Relaxed surfaces of CdBaSO (I-4m2)

Miller indices refer to the conventional cell with roughly a = 4.3 Å, c = 17.4 Å. A slab's termination, or an adsorbate's site, needn't be the most stable one. Unless it was free, the lattice is the bulk crystal's, which may come from another functional.

A (105) slab (16 Ba, 16 Cd, 16 O and 16 S atoms), relaxed in r2SCAN with the first 28 atoms held:
64
Lattice="8.6825 0 0 -2.1706 14.3244 0 0 0 27.1331" pbc="T T F"
S 0 14.294 11.851
S 4.341 14.294 11.851
Ba 2.171 11.701 12.166
Ba 6.512 11.701 12.166
Ba 2.171 6.126 12.347
Ba 6.512 6.126 12.347
Cd 0 8.913 12.257
Cd 4.341 8.913 12.257
O 2.171 9.005 12.363
O 6.512 9.005 12.363
S 0 3.533 12.662
S 4.341 3.533 12.662
Cd 0 0.929 12.965
Cd 4.341 0.929 12.965
O 0 7.177 13.567
O 4.341 7.177 13.567
S 0 11.005 14.685
S 4.341 11.005 14.685
Ba 2.171 8.411 15
Ba 6.512 8.411 15
Cd 0 5.624 15.09
Cd 4.341 5.624 15.09
Ba 2.171 2.837 15.18
Ba 6.512 2.837 15.18
O 2.171 5.716 15.196
O 6.512 5.716 15.196
S 0 0.243 15.495
S 4.341 0.243 15.495
O -0.002 14.234 8.344
S 6.517 3.35 9
S 2.167 3.455 9.16
Ba 0.203 0.881 9.263
Ba 4.138 0.879 9.261
Cd 0.001 12.418 9.392
Cd -0.047 4.581 9.588
Cd 4.389 4.573 9.567
Ba 2.185 9.343 9.59
Ba 6.498 9.355 9.587
O 2.29 12.419 9.605
Cd 4.341 12.411 9.598
O 6.393 12.403 9.603
S 4.356 7.041 10.027
S -0.013 7.068 10.043
O 0.005 10.57 10.586
O 4.335 10.455 10.699
Cd 2.172 12.01 15.733
Cd 6.509 12.029 15.8
O 4.337 4.086 16.848
O 0.003 4.233 16.76
Ba 2.156 5.179 17.807
Ba 6.528 5.186 17.808
Cd 0.001 2.303 17.85
O 2.04 2.375 17.888
O 6.644 2.373 17.885
S 4.36 7.828 17.937
S -0.038 7.838 17.966
Cd 4.342 2.306 18.058
Ba 0.154 13.96 18.112
Ba 4.194 13.965 18.112
S 2.178 11.542 18.235
S 6.514 11.685 18.342
Cd 2.153 9.152 18.365
Cd 6.489 9.27 18.395
O 4.343 0.503 19.069

A (001) slab (8 Ba, 8 Cd, 8 O and 8 S atoms), relaxed in r2SCAN with the first 18 atoms held:
32
Lattice="6.1395 0 0 0 6.1395 0 0 0 34.4973" pbc="T T F"
Ba 0 0 12.293
Ba 3.07 3.07 12.293
O 1.535 1.535 13.903
O 4.605 4.605 13.903
Cd 3.07 0 14.044
Cd 0 3.07 14.044
O 4.605 1.535 14.185
O 1.535 4.605 14.185
Ba 0 0 15.795
Ba 3.07 3.07 15.795
S 3.07 0 17.249
S 0 3.07 17.249
Cd 4.605 1.535 18.718
Cd 1.535 4.605 18.718
S 0 0 20.188
S 3.07 3.07 20.188
Ba 3.07 0 21.642
Ba 0 3.07 21.642
S 0.055 6.085 7.602
Cd 0.509 1.715 9.107
Cd 4.425 5.631 9.107
S 2.958 0.035 10.882
S 6.104 3.181 10.882
Cd 0 0 23.087
O 4.597 1.542 23.258
O 1.542 4.597 23.257
O 1.483 1.483 23.53
O 4.656 4.656 23.53
Cd 3.069 3.07 23.679
Ba 3.07 0 25.123
Ba 0 3.07 25.123
S 3.069 3.07 26.289
